Relaxed crystal structures

PuSeI (Pmmn), relaxed in r2SCAN+rVV10:
{"group": "Pmmn", "origin": 2, "cell": {"a": 4.474, "b": 5.722, "c": 8.682}, "sites": [["Pu", "2a", 0.25, 0.25, 0.1332], ["Se", "2b", 0.25, 0.75, 0.0851], ["I", "2b", 0.25, 0.75, 0.6189]]}

TiNI (Pmmn), relaxed in r2SCAN+rVV10:
{"group": "Pmmn", "origin": 2, "cell": {"a": 3.521, "b": 3.928, "c": 9.026}, "sites": [["Ti", "2a", 0.25, 0.25, 0.0777], ["N", "2b", 0.25, 0.75, 0.0342], ["I", "2b", 0.25, 0.75, 0.6795]]}

TaCCl (Pmmn), relaxed in r2SCAN+rVV10:
{"group": "Pmmn", "origin": 2, "cell": {"a": 3.393, "b": 4.192, "c": 7.702}, "sites": [["Ta", "2a", 0.25, 0.25, 0.0972], ["C", "2b", 0.25, 0.75, 0.0601], ["Cl", "2b", 0.25, 0.75, 0.6546]]}

NbNCl (Pmmn), relaxed in r2SCAN+rVV10:
{"group": "Pmmn", "origin": 2, "cell": {"a": 3.356, "b": 4.253, "c": 7.343}, "sites": [["Nb", "2a", 0.25, 0.25, 0.0795], ["N", "2b", 0.25, 0.75, 0.0812], ["Cl", "2b", 0.25, 0.75, 0.6593]]}

TaNCl (Pmmn), relaxed in r2SCAN+rVV10:
{"group": "Pmmn", "origin": 2, "cell": {"a": 3.336, "b": 4.233, "c": 7.348}, "sites": [["Ta", "2a", 0.25, 0.25, 0.0796], ["N", "2b", 0.25, 0.75, 0.0837], ["Cl", "2b", 0.25, 0.75, 0.6602]]}

TaNCl (Pmmn), relaxed in r2SCAN:
{"group": "Pmmn", "origin": 2, "cell": {"a": 3.341, "b": 4.244, "c": 7.775}, "sites": [["Ta", "2a", 0.25, 0.25, 0.0754], ["N", "2b", 0.25, 0.75, 0.0781], ["Cl", "2b", 0.25, 0.75, 0.6776]]}

TaNF (Pmmn), relaxed in r2SCAN:
{"group": "Pmmn", "origin": 2, "cell": {"a": 3.159, "b": 4.16, "c": 5.977}, "sites": [["Ta", "2a", 0.25, 0.25, 0.1121], ["N", "2b", 0.25, 0.75, 0.12], ["F", "2b", 0.25, 0.75, 0.652]]}

TaNI (Pmmn), relaxed in r2SCAN+rVV10:
{"group": "Pmmn", "origin": 2, "cell": {"a": 3.549, "b": 4.221, "c": 8.725}, "sites": [["Ta", "2a", 0.25, 0.25, 0.0611], ["N", "2b", 0.25, 0.75, 0.0641], ["I", "2b", 0.25, 0.75, 0.6775]]}

NbNI (Pmmn), relaxed in r2SCAN+rVV10:
{"group": "Pmmn", "origin": 2, "cell": {"a": 3.577, "b": 4.235, "c": 8.716}, "sites": [["Nb", "2a", 0.25, 0.25, 0.0606], ["N", "2b", 0.25, 0.75, 0.0619], ["I", "2b", 0.25, 0.75, 0.677]]}

HfSCl (Pmmn), relaxed in r2SCAN:
{"group": "Pmmn", "origin": 2, "cell": {"a": 3.602, "b": 5.006, "c": 7.535}, "sites": [["Hf", "2a", 0.25, 0.25, 0.1067], ["S", "2b", 0.25, 0.75, 0.1343], ["Cl", "2b", 0.25, 0.75, 0.6519]]}

HfSCl (Pmmn), relaxed in r2SCAN+rVV10:
{"group": "Pmmn", "origin": 2, "cell": {"a": 3.583, "b": 4.992, "c": 7.258}, "sites": [["Hf", "2a", 0.25, 0.25, 0.1099], ["S", "2b", 0.25, 0.75, 0.1406], ["Cl", "2b", 0.25, 0.75, 0.6394]]}

ThSCl (Pmmn), relaxed in r2SCAN:
{"group": "Pmmn", "origin": 2, "cell": {"a": 4.213, "b": 5.555, "c": 7.591}, "sites": [["Th", "2a", 0.25, 0.25, 0.1267], ["S", "2b", 0.25, 0.75, 0.1241], ["Cl", "2b", 0.25, 0.75, 0.6251]]}

HfSCl (Pmmn), relaxed in HSE06+D3:
{"group": "Pmmn", "origin": 2, "cell": {"a": 3.534, "b": 4.937, "c": 7.143}, "sites": [["Hf", "2a", 0.25, 0.25, 0.112], ["S", "2b", 0.25, 0.75, 0.1466], ["Cl", "2b", 0.25, 0.75, 0.6334]]}
